Relaxed structures from a DFT study of the etch step (*Si)GeCl3 + H2O(g) → *SiH + GeCl3(OH)(g) (H2O breaking the last Ge-Si back bond) on Si(111), with one H on each top Si atom

They can include metastable forms, forms that only their symmetry keeps from distorting, and reference structures, such as a clean host or a free molecule. Many lattices were held, and may come from another functional. Learned potentials proposed many of the starting structures, and made any amorphous part.

A slab (3 Cl, 1 Ge, 17 H and 54 Si atoms), relaxed in r2SCAN+rVV10 with the first 27 atoms held:
75
Lattice="11.531 0 0 -5.7655 9.9861 0 0 0 25" pbc="T T F"
H 1.922 1.11 6
H 5.765 1.11 6
H 9.609 1.11 6
H 0 4.438 6
H 3.844 4.438 6
H 7.687 4.438 6
H -1.922 7.767 6
H 1.922 7.767 6
H 5.766 7.767 6
Si 1.922 1.11 7.496
Si 5.765 1.11 7.496
Si 9.609 1.11 7.496
Si 0 4.438 7.496
Si 3.844 4.438 7.496
Si 7.687 4.438 7.496
Si -1.922 7.767 7.496
Si 1.922 7.767 7.496
Si 5.766 7.767 7.496
Si 0 0 8.28
Si 3.844 0 8.28
Si 7.687 0 8.28
Si -1.922 3.329 8.28
Si 1.922 3.329 8.28
Si 5.766 3.329 8.28
Si -3.844 6.657 8.28
Si 0 6.657 8.28
Si 3.844 6.657 8.28
Si 0 0.002 10.623
Si 3.842 0.004 10.628
Si 7.686 0.001 10.624
Si -1.923 3.331 10.624
Si 1.923 3.332 10.633
Si 5.763 3.33 10.633
Si 0.002 6.658 10.628
Si 3.843 6.657 10.633
Si 7.684 6.657 10.628
Si -0.001 2.221 11.403
Si 3.842 2.222 11.431
Si 7.688 2.22 11.406
Si 5.764 5.548 11.43
Si -1.922 5.55 11.406
Si 1.923 5.55 11.429
Si -3.844 8.876 11.404
Si -0.002 8.879 11.405
Si 3.844 8.88 11.405
Si -0.004 2.219 13.746
Si -3.842 8.877 13.748
Si 3.843 8.885 13.749
Si 3.843 2.197 13.796
Si 7.691 2.221 13.75
Si -1.922 5.555 13.751
Si 1.898 5.565 13.793
Si 5.786 5.563 13.794
Si -0.005 8.879 13.75
Si 1.9 1.099 14.528
Si 5.786 1.103 14.531
Si 9.611 1.113 14.517
Si -0.02 4.428 14.529
Si 3.841 4.443 14.491
Si 7.707 4.43 14.531
Si -1.923 7.771 14.523
Si 1.921 7.794 14.528
Si 5.764 7.793 14.529
H 1.857 1.069 16.017
H 5.825 1.079 16.021
H 9.614 1.115 16.011
H -0.058 4.404 16.019
H 7.748 4.409 16.021
H -1.923 7.771 16.017
H 1.919 7.842 16.017
H 5.766 7.838 16.019
Ge 3.837 4.448 16.913
Cl 3.806 2.472 17.787
Cl 5.554 5.416 17.801
Cl 2.137 5.458 17.783

A slab (3 Cl, 1 Ge, 19 H, 1 O and 54 Si atoms), relaxed in r2SCAN+rVV10 with the first 27 atoms held:
78
Lattice="11.531 0 0 -5.7655 9.9861 0 0 0 27.5" pbc="T T F"
H 1.922 1.11 6
H 5.765 1.11 6
H 9.609 1.11 6
H 0 4.438 6
H 3.844 4.438 6
H 7.687 4.438 6
H -1.922 7.767 6
H 1.922 7.767 6
H 5.766 7.767 6
Si 1.922 1.11 7.496
Si 5.765 1.11 7.496
Si 9.609 1.11 7.496
Si 0 4.438 7.496
Si 3.844 4.438 7.496
Si 7.687 4.438 7.496
Si -1.922 7.767 7.496
Si 1.922 7.767 7.496
Si 5.766 7.767 7.496
Si 0 0 8.28
Si 3.844 0 8.28
Si 7.687 0 8.28
Si -1.922 3.329 8.28
Si 1.922 3.329 8.28
Si 5.766 3.329 8.28
Si -3.844 6.657 8.28
Si 0 6.657 8.28
Si 3.844 6.657 8.28
Si 0 0.006 10.625
Si 3.845 0 10.627
Si 7.688 0 10.623
Si -1.918 3.327 10.625
Si 1.92 3.326 10.635
Si 5.765 3.328 10.633
Si 0.002 6.656 10.626
Si 3.844 6.657 10.632
Si 7.681 6.656 10.624
Si -0.001 2.219 11.431
Si 3.844 2.219 11.425
Si 7.691 2.218 11.405
Si -1.925 5.55 11.394
Si 1.925 5.545 11.425
Si 5.762 5.545 11.43
Si -3.844 8.875 11.398
Si 0.001 8.875 11.404
Si 3.846 8.879 11.405
Si 7.698 2.214 13.749
Si -1.927 5.553 13.733
Si -3.839 8.873 13.738
Si -0.002 8.873 13.749
Si 3.846 8.885 13.748
Si -0.002 2.218 13.787
Si 3.845 2.185 13.787
Si 1.894 5.56 13.788
Si 5.787 5.558 13.797
Si 1.911 1.087 14.535
Si 5.792 1.097 14.525
Si 9.608 1.106 14.537
Si -0.029 4.44 14.528
Si 3.838 4.431 14.479
Si 7.71 4.424 14.527
Si -1.924 7.764 14.513
Si 1.927 7.788 14.526
Si 5.768 7.791 14.524
H 1.914 1.029 16.02
H 5.827 1.072 16.015
H 9.583 1.09 16.028
H 7.756 4.408 16.017
H -0.095 4.493 16.011
H -1.928 7.76 16.008
H 1.926 7.824 16.017
H 5.776 7.842 16.014
Ge 3.837 4.412 16.903
O 0.168 2.483 17.623
Cl 3.857 2.446 17.802
Cl 2.099 5.351 17.814
Cl 5.506 5.435 17.804
H 0.72 3.238 17.864
H 0.451 1.784 18.223

A slab (3 Cl, 1 Ge, 19 H, 1 O and 54 Si atoms), relaxed in r2SCAN+rVV10 with the first 27 atoms held:
78
Lattice="11.531 0 0 -5.7655 9.9861 0 0 0 27.5" pbc="T T F"
H 1.922 1.11 6
H 5.765 1.11 6
H 9.609 1.11 6
H 0 4.438 6
H 3.844 4.438 6
H 7.687 4.438 6
H -1.922 7.767 6
H 1.922 7.767 6
H 5.766 7.767 6
Si 1.922 1.11 7.496
Si 5.765 1.11 7.496
Si 9.609 1.11 7.496
Si 0 4.438 7.496
Si 3.844 4.438 7.496
Si 7.687 4.438 7.496
Si -1.922 7.767 7.496
Si 1.922 7.767 7.496
Si 5.766 7.767 7.496
Si 0 0 8.28
Si 3.844 0 8.28
Si 7.687 0 8.28
Si -1.922 3.329 8.28
Si 1.922 3.329 8.28
Si 5.766 3.329 8.28
Si -3.844 6.657 8.28
Si 0 6.657 8.28
Si 3.844 6.657 8.28
Si -0.001 0.002 10.628
Si 3.844 0 10.628
Si 7.688 0.001 10.628
Si -1.921 3.329 10.629
Si 1.922 3.33 10.629
Si 5.766 3.328 10.629
Si 0 6.657 10.627
Si 3.843 6.658 10.628
Si 7.686 6.658 10.625
Si 0.002 2.22 11.419
Si 3.844 2.218 11.414
Si 7.689 2.219 11.415
Si -1.924 5.549 11.409
Si 1.921 5.549 11.415
Si 5.766 5.548 11.411
Si -3.844 8.876 11.409
Si 0.001 8.876 11.411
Si 3.845 8.877 11.413
Si -0.004 2.228 13.773
Si 3.852 2.22 13.766
Si 7.69 2.22 13.766
Si -1.926 5.548 13.756
Si 5.768 5.548 13.76
Si 1.917 5.55 13.766
Si -3.843 8.867 13.759
Si 0.002 8.875 13.76
Si 3.844 8.877 13.763
Si 1.925 1.105 14.503
Si 5.772 1.104 14.526
Si 9.61 1.108 14.528
Si -0.007 4.449 14.531
Si 3.843 4.443 14.513
Si 7.688 4.439 14.527
Si -1.918 7.765 14.522
Si 1.923 7.769 14.526
Si 5.763 7.765 14.525
H 1.94 1.061 16.006
H 5.773 1.096 16.021
H 9.609 1.105 16.024
H 3.857 4.448 16.004
H 7.689 4.441 16.022
H -0.028 4.464 16.021
H -1.921 7.766 16.018
H 1.919 7.778 16.021
H 5.767 7.766 16.02
H 1.858 2.452 17.241
O 1.534 3.198 17.769
Cl 4.618 2.842 18.475
Cl 2.94 5.904 18.521
Ge 2.764 3.818 18.844
Cl 2.178 3.499 20.852

A slab (3 Cl, 1 Ge, 19 H, 1 O and 54 Si atoms), relaxed in r2SCAN+rVV10 with the first 27 atoms held:
78
Lattice="11.531 0 0 -5.7655 9.9861 0 0 0 27.5" pbc="T T F"
H 1.922 1.11 6
H 5.765 1.11 6
H 9.609 1.11 6
H 0 4.438 6
H 3.844 4.438 6
H 7.687 4.438 6
H -1.922 7.767 6
H 1.922 7.767 6
H 5.766 7.767 6
Si 1.922 1.11 7.496
Si 5.765 1.11 7.496
Si 9.609 1.11 7.496
Si 0 4.438 7.496
Si 3.844 4.438 7.496
Si 7.687 4.438 7.496
Si -1.922 7.767 7.496
Si 1.922 7.767 7.496
Si 5.766 7.767 7.496
Si 0 0 8.28
Si 3.844 0 8.28
Si 7.687 0 8.28
Si -1.922 3.329 8.28
Si 1.922 3.329 8.28
Si 5.766 3.329 8.28
Si -3.844 6.657 8.28
Si 0 6.657 8.28
Si 3.844 6.657 8.28
Si -0.001 0.001 10.625
Si 3.842 0.001 10.624
Si -1.921 3.326 10.627
Si 1.922 3.327 10.633
Si 5.767 3.33 10.635
Si 0.003 6.653 10.624
Si 3.847 6.655 10.634
Si 7.686 6.655 10.626
Si 1.92 9.984 10.621
Si 0.001 2.218 11.42
Si 3.846 2.219 11.424
Si 7.688 2.214 11.409
Si -1.921 5.548 11.399
Si 1.926 5.545 11.424
Si 5.768 5.547 11.438
Si -3.843 8.875 11.4
Si -0.002 8.873 11.392
Si 3.841 8.877 11.406
Si -1.922 5.556 13.74
Si -3.836 8.872 13.74
Si -0.013 8.868 13.73
Si 0.001 2.218 13.773
Si 3.847 2.189 13.787
Si 7.689 2.213 13.754
Si 1.9 5.561 13.788
Si 5.8 5.566 13.81
Si 3.839 8.879 13.75
Si 1.913 1.088 14.532
Si 5.783 1.084 14.523
Si 9.608 1.106 14.522
Si -0.022 4.438 14.53
Si 3.849 4.438 14.474
Si 7.721 4.421 14.531
Si -1.924 7.765 14.524
Si 1.91 7.79 14.521
Si 5.768 7.803 14.528
H 1.913 1.032 16.021
H 5.79 1.029 16.012
H 9.599 1.099 16.016
H 7.793 4.383 16.014
H -0.07 4.467 16.019
H -1.909 7.774 16.014
H 1.868 7.823 16.011
H 5.764 7.902 16.009
Ge 3.848 4.427 16.878
O 7.359 6.55 17.577
Cl 5.563 3.448 17.765
Cl 2.145 3.453 17.768
Cl 3.858 6.41 17.766
H 6.425 6.674 17.787
H 7.579 5.721 18.017

A slab (3 Cl, 1 Ge, 19 H, 1 O and 54 Si atoms), relaxed in r2SCAN+rVV10 with the first 27 atoms held:
78
Lattice="11.531 0 0 -5.7655 9.9861 0 0 0 27.5" pbc="T T F"
H 1.922 1.11 6
H 5.765 1.11 6
H 9.609 1.11 6
H 0 4.438 6
H 3.844 4.438 6
H 7.687 4.438 6
H -1.922 7.767 6
H 1.922 7.767 6
H 5.766 7.767 6
Si 1.922 1.11 7.496
Si 5.765 1.11 7.496
Si 9.609 1.11 7.496
Si 0 4.438 7.496
Si 3.844 4.438 7.496
Si 7.687 4.438 7.496
Si -1.922 7.767 7.496
Si 1.922 7.767 7.496
Si 5.766 7.767 7.496
Si 0 0 8.28
Si 3.844 0 8.28
Si 7.687 0 8.28
Si -1.922 3.329 8.28
Si 1.922 3.329 8.28
Si 5.766 3.329 8.28
Si -3.844 6.657 8.28
Si 0 6.657 8.28
Si 3.844 6.657 8.28
Si 0 0.001 10.623
Si 3.842 0.002 10.625
Si 7.687 0.007 10.626
Si 1.921 3.329 10.632
Si 5.767 3.329 10.634
Si 9.605 3.327 10.625
Si -3.844 6.658 10.627
Si 0.006 6.655 10.623
Si 3.845 6.659 10.632
Si -0.003 2.221 11.406
Si 3.843 2.221 11.422
Si 7.688 2.22 11.431
Si -1.918 5.549 11.397
Si 1.927 5.546 11.43
Si 5.765 5.547 11.426
Si -3.845 8.877 11.406
Si 0.001 8.875 11.393
Si 3.844 8.882 11.405
Si -1.917 5.553 13.737
Si -0.004 8.873 13.732
Si -0.01 2.216 13.751
Si 3.842 2.186 13.786
Si 7.69 2.219 13.786
Si 1.901 5.561 13.796
Si 5.793 5.565 13.79
Si -3.843 8.875 13.752
Si 3.841 8.887 13.751
Si 1.898 1.101 14.528
Si 5.777 1.086 14.53
Si 9.612 1.109 14.542
Si -0.02 4.426 14.53
Si 3.85 4.433 14.474
Si 7.716 4.441 14.531
Si -1.919 7.766 14.513
Si 1.92 7.792 14.525
Si 5.761 7.792 14.53
H 5.765 1.019 16.015
H 1.869 1.081 16.019
H 9.632 1.097 16.034
H -0.062 4.413 16.02
H 7.782 4.492 16.015
H -1.911 7.764 16.008
H 1.908 7.837 16.015
H 5.763 7.829 16.02
Ge 3.848 4.418 16.896
O 7.411 2.432 17.655
Cl 3.825 2.454 17.805
H 7.067 3.317 17.826
Cl 2.178 5.437 17.798
Cl 5.581 5.369 17.801
H 6.767 1.857 18.082

A slab (3 Cl, 1 Ge, 19 H, 1 O and 54 Si atoms), relaxed in r2SCAN+rVV10 with the first 27 atoms held:
78
Lattice="11.531 0 0 -5.7655 9.9861 0 0 0 27.5" pbc="T T F"
H 1.922 1.11 6
H 5.765 1.11 6
H 9.609 1.11 6
H 0 4.438 6
H 3.844 4.438 6
H 7.687 4.438 6
H -1.922 7.767 6
H 1.922 7.767 6
H 5.766 7.767 6
Si 1.922 1.11 7.496
Si 5.765 1.11 7.496
Si 9.609 1.11 7.496
Si 0 4.438 7.496
Si 3.844 4.438 7.496
Si 7.687 4.438 7.496
Si -1.922 7.767 7.496
Si 1.922 7.767 7.496
Si 5.766 7.767 7.496
Si 0 0 8.28
Si 3.844 0 8.28
Si 7.687 0 8.28
Si -1.922 3.329 8.28
Si 1.922 3.329 8.28
Si 5.766 3.329 8.28
Si -3.844 6.657 8.28
Si 0 6.657 8.28
Si 3.844 6.657 8.28
Si 3.846 0 10.623
Si 7.69 0.001 10.63
Si 11.527 0 10.627
Si 1.92 3.329 10.628
Si 5.769 3.327 10.634
Si 9.607 3.324 10.628
Si 0.005 6.656 10.624
Si 3.845 6.661 10.635
Si 7.686 6.656 10.623
Si 0.001 2.219 11.414
Si 3.842 2.222 11.41
Si 7.688 2.216 11.432
Si -1.92 5.548 11.393
Si 1.927 5.545 11.422
Si 5.766 5.547 11.423
Si -3.842 8.876 11.393
Si 0.002 8.874 11.4
Si 3.844 8.878 11.432
Si -1.918 5.553 13.731
Si -3.835 8.872 13.73
Si -0.001 8.869 13.741
Si -0.001 2.218 13.763
Si 3.842 2.191 13.765
Si 7.691 2.213 13.79
Si 1.902 5.564 13.782
Si 5.793 5.561 13.785
Si 3.842 8.879 13.79
Si 1.913 1.09 14.519
Si 5.765 1.089 14.524
Si 9.619 1.112 14.55
Si -0.017 4.437 14.523
Si 3.849 4.433 14.467
Si 7.715 4.438 14.53
Si -1.92 7.765 14.508
Si 1.911 7.781 14.546
Si 5.782 7.787 14.53
H 1.919 1.035 16.008
H 5.691 1.05 16.006
H 9.655 1.132 16.04
H -0.069 4.464 16.013
H 7.766 4.48 16.019
H -1.928 7.761 16.002
H 1.852 7.778 16.031
H 5.845 7.812 16.018
Ge 3.855 4.423 16.875
O 7.467 0.07 17.554
Cl 2.149 3.443 17.757
Cl 5.573 3.437 17.77
Cl 3.88 6.396 17.757
H 6.942 0.821 17.855
H 2.149 9.736 18.344

A slab (3 Cl, 1 Ge, 19 H, 1 O and 54 Si atoms), relaxed in r2SCAN+rVV10 with the first 27 atoms held:
78
Lattice="11.531 0 0 -5.7655 9.9861 0 0 0 27.5" pbc="T T F"
H 1.922 1.11 6
H 5.765 1.11 6
H 9.609 1.11 6
H 0 4.438 6
H 3.844 4.438 6
H 7.687 4.438 6
H -1.922 7.767 6
H 1.922 7.767 6
H 5.766 7.767 6
Si 1.922 1.11 7.496
Si 5.765 1.11 7.496
Si 9.609 1.11 7.496
Si 0 4.438 7.496
Si 3.844 4.438 7.496
Si 7.687 4.438 7.496
Si -1.922 7.767 7.496
Si 1.922 7.767 7.496
Si 5.766 7.767 7.496
Si 0 0 8.28
Si 3.844 0 8.28
Si 7.687 0 8.28
Si -1.922 3.329 8.28
Si 1.922 3.329 8.28
Si 5.766 3.329 8.28
Si -3.844 6.657 8.28
Si 0 6.657 8.28
Si 3.844 6.657 8.28
Si 0 -0.001 10.622
Si 3.844 0 10.626
Si 7.688 0.005 10.625
Si 1.922 3.328 10.632
Si 5.768 3.327 10.635
Si 9.606 3.326 10.625
Si 0.006 6.654 10.624
Si 3.845 6.656 10.632
Si 7.686 6.656 10.626
Si -0.002 2.217 11.405
Si 3.844 2.218 11.425
Si 7.689 2.218 11.429
Si -1.918 5.548 11.394
Si 1.928 5.544 11.431
Si 5.765 5.546 11.426
Si -3.843 8.875 11.404
Si 0.002 8.874 11.395
Si 3.844 8.879 11.405
Si -0.009 2.213 13.749
Si -1.915 5.553 13.732
Si -3.84 8.872 13.748
Si -0.002 8.87 13.734
Si 3.844 8.886 13.75
Si 3.843 2.183 13.788
Si 7.69 2.217 13.784
Si 1.905 5.556 13.797
Si 5.795 5.562 13.79
Si 1.898 1.096 14.525
Si 5.779 1.084 14.531
Si 9.611 1.107 14.539
Si -0.019 4.424 14.524
Si 3.854 4.428 14.479
Si 7.72 4.44 14.527
Si -1.917 7.764 14.511
Si 1.924 7.789 14.522
Si 5.763 7.79 14.527
H 5.774 1.017 16.016
H 1.861 1.071 16.015
H 9.629 1.098 16.03
H -0.065 4.407 16.013
H 7.79 4.488 16.009
H -1.911 7.761 16.006
H 1.915 7.837 16.012
H 5.768 7.832 16.018
Ge 3.848 4.414 16.902
O 7.361 2.496 17.628
Cl 3.83 2.45 17.812
H 7.002 3.371 17.819
Cl 2.157 5.419 17.777
Cl 5.564 5.39 17.815
H 6.759 1.904 18.092

A free molecule (3 Cl, 1 Ge, 1 H and 1 O atoms), relaxed in r2SCAN+rVV10:
6
pbc="F F F"
Ge 0.17 0.232 0.153
Cl -0.409 -0.32 2.121
Cl 2.11 -0.55 -0.209
Cl 0.167 2.327 -0.058
O -0.977 -0.365 -1.024
H -1.062 -1.325 -0.985
